Relaxed structures: P-3m1 Ge2Sb2Te5(0001) on C2/m AlNbO4(001)

6 cells of Ge2Sb2Te5(0001) on 4 of AlNbO4(001), with [11-20] along [130]; the film is strained by −0.2% and −2.7% in the plane and +1.6% along its normal. The learned potential PET-MAD placed the film on the substrate, for up to three pairs of terminations. DFT then relaxed up to 6 Å on each side of the interface, with the rest of the substrate held and the rest of the film rigid, and the same atoms of each slab alone.

The interface (24 Al, 24 Ge, 24 Nb, 96 O, 24 Sb and 60 Te atoms), relaxed in r2SCAN+rVV10:
252
Lattice="-5.6323 6.0536 0 -9.3872 -6.0536 0 0 0 67.2" pbc="T T F"
O -11.266 -4.011 7.561
O -7.511 -4.011 7.561
O -9.388 2.042 7.561
O -5.633 2.042 7.561
O -13.142 -1.78 7.695
O -9.387 -1.78 7.695
O -5.632 -1.78 7.695
O -7.51 4.274 7.695
O -11.264 -0.225 7.818
O -7.51 -0.225 7.818
O -3.755 -0.225 7.818
O -5.632 5.829 7.818
Al -11.264 -2.213 7.942
Al -7.509 -2.213 7.942
Al -3.754 -2.213 7.942
Al -5.632 3.841 7.942
Nb -13.143 0.303 8.209
Nb -9.388 0.303 8.209
Nb -5.633 0.303 8.209
Nb -1.878 0.303 8.209
O -11.266 -2.315 9.732
O -7.511 -2.315 9.732
O -3.756 -2.315 9.732
O -5.633 3.739 9.732
O -13.143 0.436 9.997
O -9.389 0.436 9.997
O -5.634 0.436 9.997
O -1.879 0.436 9.997
Nb -11.267 -2.171 11.514
Nb -7.513 -2.171 11.514
Nb -3.758 -2.171 11.514
Nb -5.635 3.883 11.514
O -13.144 -1.645 11.713
O -9.389 -1.645 11.713
O -5.634 -1.645 11.713
O -7.511 4.408 11.713
Al -13.142 0.291 11.848
Al -9.387 0.291 11.848
Al -5.632 0.291 11.848
Al -1.877 0.291 11.848
O -11.266 -3.939 12.102
O -7.511 -3.939 12.102
O -11.264 -0.053 12.071
O -7.509 -0.053 12.071
O -3.754 -0.053 12.071
O -9.388 2.115 12.102
O -5.633 2.115 12.102
O -5.632 6.001 12.071
O -11.265 -2.005 13.797
O -7.51 -2.005 13.797
O -3.755 -2.005 13.797
O -13.142 0.173 13.828
O -9.387 0.173 13.828
O -5.632 0.173 13.828
O -1.877 0.173 13.828
O -5.632 4.049 13.797
Al -11.265 -0.178 14.039
Al -7.51 -0.178 14.039
Al -3.755 -0.178 14.039
Al -5.632 5.876 14.039
O -9.387 -4.296 14.207
O -11.265 1.757 14.207
O -7.51 1.758 14.207
O -3.755 1.757 14.207
Nb -11.265 -3.77 14.414
Nb -7.51 -3.77 14.414
Nb -9.387 2.283 14.414
Nb -5.632 2.283 14.414
O -11.265 -0.332 15.865
O -7.51 -0.332 15.865
O -3.755 -0.332 15.865
O -5.632 5.721 15.865
O -11.265 -3.629 16.201
O -7.51 -3.629 16.201
O -9.387 2.424 16.201
O -5.632 2.424 16.201
Nb -11.265 -0.191 17.652
Nb -7.51 -0.191 17.652
Nb -3.755 -0.191 17.652
Nb -5.632 5.863 17.652
O -13.142 0.335 17.859
O -9.387 0.335 17.859
O -5.632 0.335 17.859
O -1.877 0.335 17.859
Al -11.265 -3.784 18.027
Al -7.51 -3.784 18.027
Al -9.387 2.27 18.027
Al -5.632 2.27 18.027
O -9.387 -4.134 18.238
O -11.265 1.919 18.238
O -7.51 1.919 18.238
O -3.755 1.919 18.238
O -11.265 -1.957 18.269
O -7.51 -1.957 18.269
O -3.755 -1.957 18.269
O -5.632 4.097 18.269
O -11.263 -3.905 19.998
O -7.509 -3.904 19.998
O -11.265 -0.019 19.955
O -7.509 -0.021 19.957
O -3.754 -0.022 19.954
O -9.388 2.149 19.997
O -5.633 2.148 19.997
O -5.632 6.035 19.952
Al -9.386 -4.251 20.223
Al -11.264 1.802 20.226
Al -7.511 1.8 20.225
Al -3.754 1.8 20.221
O -9.387 -2.317 20.356
O -5.632 -2.318 20.361
O -7.508 3.733 20.357
O -3.754 3.734 20.351
Nb -5.631 4.262 20.548
Nb -11.265 -1.791 20.554
Nb -7.51 -1.792 20.561
Nb -3.754 -1.792 20.555
O -9.372 -4.392 22.067
O -11.26 1.66 22.074
O -7.525 1.652 22.069
O -3.757 1.654 22.061
O -7.515 -1.651 22.343
O -3.748 -1.652 22.336
O -11.269 -1.641 22.334
O -5.621 4.413 22.327
Nb -3.755 1.79 23.849
Nb -9.385 -4.258 23.855
Nb -11.263 1.795 23.862
Nb -7.511 1.79 23.857
Al -11.265 -1.752 24.133
Al -7.508 -1.752 24.148
Al -3.751 -1.752 24.138
Al -5.63 4.301 24.122
O -11.266 -3.728 24.193
O -7.508 -3.732 24.245
O -5.633 2.325 24.198
O -9.385 2.322 24.254
O -9.389 -2.176 24.378
O -5.624 -2.176 24.356
O -7.5 3.873 24.357
O -3.755 3.872 24.382
O -9.4 -6.001 24.496
O -11.273 0.051 24.51
O -7.503 0.053 24.517
O -3.752 0.054 24.503
Te -10.846 -3.437 27.62
Te -6.809 -2.426 27.614
Te -2.745 -1.439 27.611
Te -13.668 -0.429 27.609
Te -9.605 0.591 27.598
Te -5.532 1.602 27.609
Sb -9.113 -1.779 29.347
Sb -5.044 -0.766 29.342
Sb -11.929 1.228 29.338
Sb -7.887 2.251 29.331
Sb -3.81 3.271 29.35
Sb -0.966 0.238 29.35
Te -8.619 -4.138 31.375
Te -11.434 -1.1 31.389
Te -7.364 -0.099 31.401
Te -3.295 0.904 31.388
Te -10.176 2.928 31.383
Te -6.106 3.939 31.383
Ge -10.946 -3.478 33.075
Ge -6.878 -2.469 33.075
Ge -2.811 -1.46 33.075
Ge -13.762 -0.451 33.075
Ge -9.695 0.558 33.075
Ge -5.627 1.567 33.075
Te -9.175 -1.797 34.818
Te -5.108 -0.788 34.818
Te -1.04 0.221 34.818
Te -11.992 1.23 34.818
Te -7.924 2.239 34.818
Te -3.856 3.248 34.818
Ge -8.658 -4.15 36.562
Ge -11.474 -1.123 36.562
Ge -7.406 -0.114 36.562
Ge -3.338 0.895 36.562
Ge -10.222 2.913 36.562
Ge -6.154 3.921 36.562
Te -10.961 -3.481 38.244
Te -6.893 -2.472 38.244
Te -2.825 -1.463 38.244
Te -13.777 -0.454 38.244
Te -9.709 0.555 38.244
Te -5.641 1.564 38.244
Sb -9.19 -1.803 40.305
Sb -5.122 -0.794 40.305
Sb -1.054 0.215 40.305
Sb -12.006 1.223 40.305
Sb -7.938 2.232 40.305
Sb -3.871 3.241 40.305
Te -8.681 -4.162 42.035
Te -11.497 -1.136 42.035
Te -7.43 -0.127 42.035
Te -3.362 0.882 42.035
Te -10.246 2.9 42.035
Te -6.178 3.909 42.035
Te -10.92 -3.468 45.205
Te -6.852 -2.459 45.205
Te -2.785 -1.45 45.205
Te -13.736 -0.441 45.205
Te -9.668 0.568 45.205
Te -5.601 1.577 45.205
Sb -9.159 -1.788 46.936
Sb -5.091 -0.779 46.936
Sb -1.023 0.23 46.936
Sb -11.975 1.239 46.936
Sb -7.907 2.248 46.936
Sb -3.839 3.257 46.936
Te -8.642 -4.148 48.995
Te -11.459 -1.121 48.995
Te -7.391 -0.113 48.995
Te -3.323 0.896 48.995
Te -10.207 2.914 48.995
Te -6.139 3.923 48.995
Ge -10.946 -3.478 50.677
Ge -6.878 -2.469 50.677
Ge -2.811 -1.46 50.677
Ge -13.762 -0.451 50.677
Ge -9.695 0.558 50.677
Ge -5.627 1.567 50.677
Te -9.175 -1.797 52.42
Te -5.108 -0.788 52.42
Te -1.04 0.221 52.42
Te -11.992 1.23 52.42
Te -7.924 2.239 52.42
Te -3.856 3.248 52.42
Ge -8.658 -4.15 54.164
Ge -11.474 -1.123 54.164
Ge -7.406 -0.114 54.164
Ge -3.338 0.895 54.164
Ge -10.222 2.913 54.164
Ge -6.154 3.921 54.164
Te -10.977 -3.487 55.84
Te -6.909 -2.478 55.84
Te -2.841 -1.469 55.84
Te -13.793 -0.46 55.84
Te -9.725 0.549 55.84
Te -5.657 1.558 55.84
Sb -9.219 -1.812 57.886
Sb -5.152 -0.803 57.886
Sb -1.084 0.206 57.886
Sb -12.035 1.215 57.886
Sb -7.968 2.224 57.886
Sb -3.9 3.233 57.886
Te -8.723 -4.174 59.617
Te -11.539 -1.147 59.617
Te -7.471 -0.139 59.617
Te -3.404 0.87 59.617
Te -10.287 2.888 59.617
Te -6.22 3.897 59.617

The strained slab of P-3m1 Ge2Sb2Te5(0001) alone (24 Ge, 24 Sb and 60 Te atoms), relaxed in r2SCAN+rVV10:
108
Lattice="-5.6323 6.0536 0 -9.3872 -6.0536 0 0 0 46.08" pbc="T T F"
Te -10.853 -3.451 7.04
Te -6.788 -2.443 7.039
Te -2.719 -1.436 7.042
Te -13.669 -0.426 7.042
Te -9.603 0.582 7.042
Te -5.536 1.591 7.042
Sb -9.105 -1.779 8.772
Sb -5.037 -0.769 8.772
Sb -0.969 0.242 8.771
Sb -11.921 1.252 8.773
Sb -7.854 2.258 8.774
Sb -3.785 3.268 8.773
Te -8.604 -4.14 10.816
Te -11.42 -1.114 10.817
Te -7.353 -0.106 10.815
Te -3.285 0.904 10.817
Te -10.17 2.923 10.817
Te -6.102 3.931 10.817
Ge -10.928 -3.481 12.499
Ge -6.86 -2.473 12.499
Ge -2.792 -1.464 12.499
Ge -13.744 -0.455 12.499
Ge -9.676 0.554 12.499
Ge -5.609 1.563 12.499
Te -9.157 -1.801 14.241
Te -5.089 -0.792 14.241
Te -1.022 0.217 14.241
Te -11.973 1.226 14.241
Te -7.905 2.235 14.241
Te -3.838 3.244 14.241
Ge -8.639 -4.154 15.985
Ge -11.456 -1.127 15.985
Ge -7.388 -0.118 15.985
Ge -3.32 0.891 15.985
Ge -10.204 2.909 15.985
Ge -6.136 3.918 15.985
Te -10.942 -3.484 17.667
Te -6.875 -2.475 17.667
Te -2.807 -1.467 17.667
Te -13.759 -0.458 17.667
Te -9.691 0.551 17.667
Te -5.623 1.56 17.667
Sb -9.172 -1.807 19.729
Sb -5.104 -0.798 19.729
Sb -1.036 0.211 19.729
Sb -11.988 1.22 19.729
Sb -7.92 2.229 19.729
Sb -3.852 3.238 19.729
Te -8.663 -4.166 21.459
Te -11.479 -1.139 21.459
Te -7.411 -0.131 21.459
Te -3.344 0.878 21.459
Te -10.227 2.896 21.459
Te -6.16 3.905 21.459
Te -10.902 -3.471 24.629
Te -6.834 -2.462 24.629
Te -2.766 -1.454 24.629
Te -13.718 -0.445 24.629
Te -9.65 0.564 24.629
Te -5.582 1.573 24.629
Sb -9.141 -1.792 26.359
Sb -5.073 -0.783 26.359
Sb -1.005 0.226 26.359
Sb -11.957 1.235 26.359
Sb -7.889 2.244 26.359
Sb -3.821 3.253 26.359
Te -8.624 -4.152 28.418
Te -11.44 -1.125 28.418
Te -7.372 -0.117 28.418
Te -3.305 0.892 28.418
Te -10.189 2.91 28.418
Te -6.121 3.919 28.418
Ge -10.928 -3.481 30.101
Ge -6.86 -2.473 30.101
Ge -2.792 -1.464 30.101
Ge -13.744 -0.455 30.101
Ge -9.676 0.554 30.101
Ge -5.609 1.563 30.101
Te -9.157 -1.801 31.843
Te -5.089 -0.792 31.843
Te -1.022 0.217 31.843
Te -11.973 1.226 31.843
Te -7.905 2.235 31.843
Te -3.838 3.244 31.843
Ge -8.639 -4.154 33.587
Ge -11.456 -1.127 33.587
Ge -7.388 -0.118 33.587
Ge -3.32 0.891 33.587
Ge -10.204 2.909 33.587
Ge -6.136 3.918 33.587
Te -10.959 -3.491 35.264
Te -6.891 -2.482 35.264
Te -2.823 -1.473 35.264
Te -13.775 -0.464 35.264
Te -9.707 0.545 35.264
Te -5.639 1.554 35.264
Sb -9.201 -1.815 37.31
Sb -5.133 -0.806 37.31
Sb -1.065 0.202 37.31
Sb -12.017 1.211 37.31
Sb -7.949 2.22 37.31
Sb -3.881 3.229 37.31
Te -8.705 -4.178 39.041
Te -11.521 -1.151 39.041
Te -7.453 -0.142 39.041
Te -3.385 0.867 39.041
Te -10.269 2.884 39.041
Te -6.201 3.893 39.041
